Relaxed crystal structures

La2UO6 (Fddd), relaxed in r2SCAN:
{"group": "Fddd", "origin": 2, "cell": {"a": 7.725, "b": 11.111, "c": 23.928}, "sites": [["La", "16g", 0.125, 0.125, 0.0453], ["La", "16g", 0.125, 0.125, 0.8746], ["U", "16g", 0.125, 0.125, 0.707], ["O", "32h", 0.3389, 0.2358, 0.7113], ["O", "32h", 0.3453, -0.0011, 0.7093], ["O", "16f", 0.125, 0.017, 0.625], ["O", "16f", 0.125, -0.0004, 0.125]]}

La2WO6 (Fddd), relaxed in r2SCAN:
{"group": "Fddd", "origin": 2, "cell": {"a": 7.225, "b": 11.152, "c": 25.634}, "sites": [["La", "16g", 0.125, 0.125, 0.0433], ["La", "16g", 0.125, 0.125, 0.8717], ["W", "16g", 0.125, 0.125, 0.6896], ["O", "32h", 0.3082, 0.2409, 0.7114], ["O", "32h", 0.322, 0.0169, 0.7019], ["O", "16f", 0.125, 0.0252, 0.625], ["O", "16f", 0.125, 0.0035, 0.125]]}

La2NpO6 (Fddd), relaxed in r2SCAN:
{"group": "Fddd", "origin": 2, "cell": {"a": 7.581, "b": 11.076, "c": 24.724}, "sites": [["La", "16g", 0.125, 0.125, 0.0461], ["La", "16g", 0.125, 0.125, 0.8754], ["Np", "16g", 0.125, 0.125, 0.7045], ["O", "32h", 0.336, 0.2404, 0.7115], ["O", "32h", 0.3367, 0.0056, 0.7065], ["O", "16f", 0.125, 0.0169, 0.625], ["O", "16f", 0.125, 0.0019, 0.125]]}

La2NpO6 (Fddd), no spin, relaxed in r2SCAN:
{"group": "Fddd", "origin": 2, "cell": {"a": 7.584, "b": 11.133, "c": 24.562}, "sites": [["La", "16g", 0.125, 0.125, 0.0458], ["La", "16g", 0.125, 0.125, 0.8754], ["Np", "16g", 0.125, 0.125, 0.7029], ["O", "32h", 0.335, 0.2409, 0.7112], ["O", "32h", 0.3356, 0.0067, 0.706], ["O", "16f", 0.125, 0.016, 0.625], ["O", "16f", 0.125, 0.0014, 0.125]]}

La2UO6 (Cc), relaxed in r2SCAN:
{"group": "Cc", "cell": {"a": 34.385, "b": 5.742, "c": 5.772, "beta": 96.47}, "sites": [["La", "4a", 0, 0.2438, 0], ["La", "4a", 0.0728, 0.2545, 0.5477], ["La", "4a", 0.2501, 0.253, 0.7467], ["La", "4a", 0.3227, 0.2509, 0.2931], ["U", "4a", 0.1592, 0.2502, 0.0629], ["U", "4a", 0.4089, 0.2503, 0.8185], ["O", "4a", 0.0356, 0.4996, 0.7737], ["O", "4a", 0.0361, 0.0013, 0.2612], ["O", "4a", 0.1096, 0.1111, 0.9781], ["O", "4a", 0.1344, 0.4592, 0.3213], ["O", "4a", 0.1815, 0.0608, 0.7886], ["O", "4a", 0.2098, 0.3867, 0.1181], ["O", "4a", 0.2831, 0.0021, 0.0151], ["O", "4a", 0.2887, 0.4996, 0.5161], ["O", "4a", 0.3585, 0.1186, 0.7308], ["O", "4a", 0.3854, 0.4498, 0.0848], ["O", "4a", 0.4307, 0.0658, 0.5402], ["O", "4a", 0.46, 0.3808, 0.8784]]}

La2UO6 (Fddd), relaxed in HSE06:
{"group": "Fddd", "origin": 2, "cell": {"a": 7.601, "b": 11.085, "c": 24.307}, "sites": [["La", "16g", 0.125, 0.125, 0.046], ["La", "16g", 0.125, 0.125, 0.8743], ["U", "16g", 0.125, 0.125, 0.7044], ["O", "32h", 0.335, 0.2382, 0.7113], ["O", "32h", 0.3394, 0.0044, 0.7072], ["O", "16f", 0.125, 0.0169, 0.625], ["O", "16f", 0.125, 0.0009, 0.125]]}

La2UO6 (P212121), relaxed in r2SCAN:
{"group": "P2_12_12_1", "cell": {"a": 5.676, "b": 9.589, "c": 10.81}, "sites": [["La", "4a", 0.0335, 0.2166, 0.3661], ["La", "4a", 0.0258, 0.1012, 0.9639], ["U", "4a", 0.0352, 0.4944, 0.8499], ["O", "4a", 0.0904, 0.8427, 0.5331], ["O", "4a", 0.1782, 0.9549, 0.8021], ["O", "4a", 0.1791, 0.6405, 0.7383], ["O", "4a", 0.1791, 0.6402, 0.3215], ["O", "4a", 0.2342, 0.113, 0.564], ["O", "4a", 0.2544, 0.4114, 0.4897]]}
